Relaxed structures: P63mc GaN(11-20) on Pm-3m K3OI(100)

1 cell of GaN(11-20) on 1 of K3OI(100), with [1-100] along [010]; the film is strained by +1.5% and −4.6% in the plane and +1.5% along its normal. The learned potential PET-MAD placed the film on the substrate, for up to three pairs of terminations. DFT then relaxed up to 6 Å on each side of the interface, with the rest of the substrate held and the rest of the film rigid, and the same atoms of each slab alone.

The interface (24 Ga, 4 I, 12 K, 24 N and 4 O atoms), relaxed in r2SCAN+rVV10:
68
Lattice="5.2581 0 0 0 5.2581 0 0 0 51.2" pbc="T T F"
K 2.632 2.629 6.521
I 5.254 0.002 6.612
O 2.634 2.631 9.048
K 2.624 0.001 9.111
K 0.012 2.636 9.106
I 0 0 11.704
K 2.629 2.629 11.704
K 2.629 0 14.333
K 0 2.629 14.333
O 2.629 2.629 14.333
I 0 0 16.962
K 2.629 2.629 16.962
K 2.629 0 19.591
K 0 2.629 19.591
O 2.629 2.629 19.591
I 5.221 0.018 22.071
K 2.678 2.603 22.224
K 0.128 2.742 24.618
K 2.389 5.234 24.693
O 2.71 2.491 24.896
Ga 3.158 2.647 26.753
N 4.95 1.912 26.93
N 3.161 4.545 26.958
Ga 4.765 0.121 27.256
N 2.34 1.94 28.444
Ga 0.542 2.595 28.495
Ga 2.314 5.248 28.526
N 0.545 4.542 28.579
N 4.972 1.932 30.137
Ga 3.17 2.61 30.087
N 3.152 4.567 30.149
Ga 4.944 5.24 30.196
N 2.348 1.938 31.727
Ga 0.547 2.604 31.747
N 0.533 4.556 31.769
Ga 2.326 5.242 31.755
N 4.972 1.934 33.361
Ga 3.172 2.607 33.361
N 3.153 4.562 33.362
Ga 4.952 5.237 33.362
N 2.342 1.934 34.976
Ga 0.543 2.607 34.976
N 0.524 4.562 34.977
Ga 2.323 5.237 34.977
N 4.972 1.934 36.592
Ga 3.172 2.607 36.592
N 3.153 4.562 36.593
Ga 4.952 5.237 36.593
N 2.342 1.934 38.207
Ga 0.543 2.607 38.207
N 0.524 4.562 38.208
Ga 2.323 5.237 38.208
N 4.972 1.934 39.822
Ga 3.172 2.607 39.823
N 3.153 4.562 39.824
Ga 4.952 5.237 39.824
N 2.351 1.94 41.441
Ga 0.551 2.615 41.416
N 0.516 4.568 41.441
Ga 2.316 5.244 41.416
N 4.974 1.932 43.049
N 3.151 4.56 43.049
Ga 3.19 2.606 43.086
Ga 4.934 5.235 43.085
Ga 2.147 0.116 44.459
Ga 0.722 2.747 44.458
N 2.366 1.925 44.685
N 0.498 4.556 44.687

The strained slab of P63mc GaN(11-20) alone (24 Ga and 24 N atoms), relaxed in r2SCAN+rVV10:
48
Lattice="5.2581 0 0 0 5.2581 0 0 0 32" pbc="T T F"
N 4.985 1.925 7.101
N 3.128 4.554 7.102
Ga 4.774 0.114 7.313
Ga 3.339 2.743 7.313
N 2.338 1.928 8.734
Ga 0.554 2.604 8.696
N 0.517 4.557 8.734
Ga 2.301 5.233 8.697
N 4.974 1.938 10.346
N 3.139 4.567 10.347
Ga 3.174 2.612 10.364
Ga 4.938 5.242 10.364
N 2.336 1.932 11.963
Ga 0.539 2.608 11.959
N 0.518 4.562 11.964
Ga 2.315 5.237 11.959
N 4.965 1.936 13.572
Ga 3.166 2.609 13.572
N 3.147 4.564 13.573
Ga 4.945 5.238 13.573
N 2.336 1.936 15.188
Ga 0.537 2.609 15.188
N 0.518 4.564 15.189
Ga 2.316 5.238 15.189
N 4.965 1.936 16.803
Ga 3.166 2.609 16.803
N 3.147 4.564 16.804
Ga 4.945 5.238 16.804
N 2.336 1.936 18.418
Ga 0.537 2.609 18.419
N 0.518 4.564 18.42
Ga 2.316 5.238 18.42
N 4.965 1.936 20.034
Ga 3.166 2.609 20.034
N 3.147 4.564 20.035
Ga 4.945 5.238 20.035
Ga 0.545 2.616 21.627
Ga 2.309 5.246 21.628
N 2.345 1.942 21.652
N 0.509 4.57 21.653
N 4.968 1.933 23.26
Ga 3.184 2.607 23.297
N 3.144 4.561 23.26
Ga 4.928 5.237 23.297
Ga 2.14 0.118 24.671
Ga 0.715 2.749 24.67
N 2.359 1.927 24.896
N 0.492 4.558 24.898

The interface (24 Ga, 4 I, 12 K, 24 N and 4 O atoms), relaxed in r2SCAN+rVV10:
68
Lattice="5.2581 0 0 0 5.2581 0 0 0 51.84" pbc="T T F"
K 2.631 0.004 6.555
K 0.005 2.63 6.559
O 2.628 2.628 6.691
I 5.256 5.254 9.198
K 2.623 2.627 9.267
K 2.629 0 11.876
K 0 2.629 11.876
O 2.629 2.629 11.876
I 0 0 14.505
K 2.629 2.629 14.505
K 2.629 0 17.134
K 0 2.629 17.134
O 2.629 2.629 17.134
I 0 0 19.763
K 2.629 2.629 19.763
K 2.665 0.015 22.379
O 2.639 2.647 22.387
K 0.01 2.683 22.385
I 0.076 0.124 24.858
K 2.605 2.525 24.922
N 2.9 0.35 27.504
N 4.75 2.953 27.489
Ga 4.613 1.102 27.597
Ga 3.137 3.81 27.797
N 0.293 0.336 29.105
Ga 2.083 1.015 29.099
Ga 0.33 3.638 29.09
N 2.109 2.966 29.154
N 2.916 0.346 30.744
Ga 4.716 1.02 30.738
N 4.749 2.976 30.738
Ga 2.951 3.652 30.781
N 0.29 0.344 32.35
Ga 2.089 1.016 32.358
N 2.108 2.969 32.366
Ga 0.312 3.648 32.355
N 2.923 0.345 33.969
Ga 4.721 1.019 33.969
N 4.741 2.975 33.968
Ga 2.942 3.647 33.968
N 0.294 0.345 35.585
Ga 2.092 1.019 35.585
N 2.112 2.975 35.583
Ga 0.313 3.647 35.584
N 2.923 0.345 37.2
Ga 4.721 1.019 37.2
N 4.741 2.975 37.199
Ga 2.942 3.647 37.199
N 0.294 0.345 38.816
Ga 2.092 1.019 38.816
N 2.112 2.975 38.814
Ga 0.313 3.647 38.814
N 2.923 0.345 40.431
Ga 4.721 1.019 40.431
N 4.741 2.975 40.43
Ga 2.942 3.647 40.43
N 0.285 0.351 42.049
Ga 2.086 1.026 42.024
N 2.121 2.981 42.048
Ga 0.321 3.655 42.023
N 2.92 0.342 43.656
Ga 4.704 1.017 43.692
N 4.744 2.972 43.656
Ga 2.96 3.646 43.693
Ga 1.917 1.157 45.066
Ga 0.491 3.787 45.066
N 0.268 0.338 45.294
N 2.135 2.966 45.292
